Relaxed structures: Fm-3m Ag(100) on Im-3m Nb(100)

5 cells of Ag(100) on 4 of Nb(100), with [031] along [001]; the film is strained by +2.1% and +2.1% in the plane and −2.9% along its normal. The learned potential PET-MAD placed the film on the substrate, for up to three pairs of terminations. DFT then relaxed up to 6 Å on each side of the interface, with the rest of the substrate held and the rest of the film rigid, and the same atoms of each slab alone.

The interface (Ag30Nb28), relaxed in r2SCAN+rVV10:
58
Lattice="6.5885 0 0 0 6.5885 0 0 0 35.84" pbc="T T F"
Nb 3.291 3.288 7.072
Nb 6.585 3.288 7.072
Nb 3.291 6.582 7.072
Nb 6.585 6.582 7.072
Nb 1.646 1.645 8.538
Nb 4.94 1.645 8.538
Nb 1.646 4.939 8.538
Nb 4.94 4.939 8.538
Nb 0.001 0.001 10.198
Nb 3.295 0.001 10.198
Nb 0.001 3.295 10.198
Nb 3.295 3.295 10.198
Nb 1.647 1.647 11.862
Nb 4.941 1.647 11.862
Nb 1.647 4.941 11.862
Nb 4.941 4.941 11.862
Nb 3.294 0.006 13.535
Nb 3.292 3.301 13.506
Nb 6.585 3.302 13.535
Nb 6.587 0.007 13.564
Nb 1.64 1.654 15.177
Nb 4.944 1.662 15.177
Nb 1.633 4.962 15.176
Nb 4.94 4.965 15.177
Nb 3.273 3.321 16.573
Nb 3.293 0.028 16.707
Nb 6.578 0.032 16.735
Nb 6.585 3.319 16.708
Ag 1.842 1.763 18.486
Ag 4.826 1.89 18.477
Ag 1.732 4.785 18.475
Ag 4.736 4.859 18.468
Ag 6.554 0.04 19.494
Ag 3.245 3.337 20.534
Ag 0.619 2.203 20.939
Ag 4.42 0.748 20.965
Ag 5.806 4.551 21
Ag 2.071 5.933 20.976
Ag 6.534 0.073 22.832
Ag 2.54 1.422 22.892
Ag 5.168 2.666 22.91
Ag 1.286 4.036 22.909
Ag 3.91 5.303 22.926
Ag 4.546 0.722 24.868
Ag 0.593 2.04 24.868
Ag 3.228 3.358 24.868
Ag 5.864 4.675 24.868
Ag 1.911 5.993 24.868
Ag 6.519 0.062 26.861
Ag 2.566 1.38 26.861
Ag 5.202 2.697 26.861
Ag 1.248 4.015 26.861
Ag 3.884 5.333 26.861
Ag 4.541 0.722 28.804
Ag 0.588 2.04 28.804
Ag 3.223 3.358 28.804
Ag 5.859 4.675 28.804
Ag 1.905 5.993 28.804

The strained slab of Fm-3m Ag(100) alone (Ag30), relaxed in r2SCAN+rVV10:
30
Lattice="6.5885 0 0 0 6.5885 0 0 0 23.04" pbc="T T F"
Ag 6.506 0.075 6.593
Ag 2.553 1.393 6.593
Ag 5.188 2.711 6.593
Ag 1.235 4.028 6.593
Ag 3.87 5.346 6.593
Ag 4.531 0.733 8.537
Ag 0.578 2.051 8.537
Ag 3.213 3.369 8.537
Ag 5.848 4.686 8.537
Ag 1.895 6.004 8.537
Ag 6.509 0.073 10.529
Ag 2.556 1.391 10.529
Ag 5.191 2.709 10.529
Ag 1.238 4.026 10.529
Ag 3.874 5.344 10.529
Ag 4.534 0.733 12.511
Ag 0.581 2.05 12.511
Ag 3.216 3.368 12.511
Ag 5.852 4.686 12.511
Ag 1.899 6.003 12.511
Ag 6.507 0.072 14.504
Ag 2.554 1.39 14.504
Ag 5.189 2.708 14.504
Ag 1.236 4.026 14.504
Ag 3.872 5.343 14.504
Ag 4.529 0.733 16.447
Ag 0.576 2.05 16.447
Ag 3.211 3.368 16.447
Ag 5.847 4.686 16.447
Ag 1.893 6.004 16.447
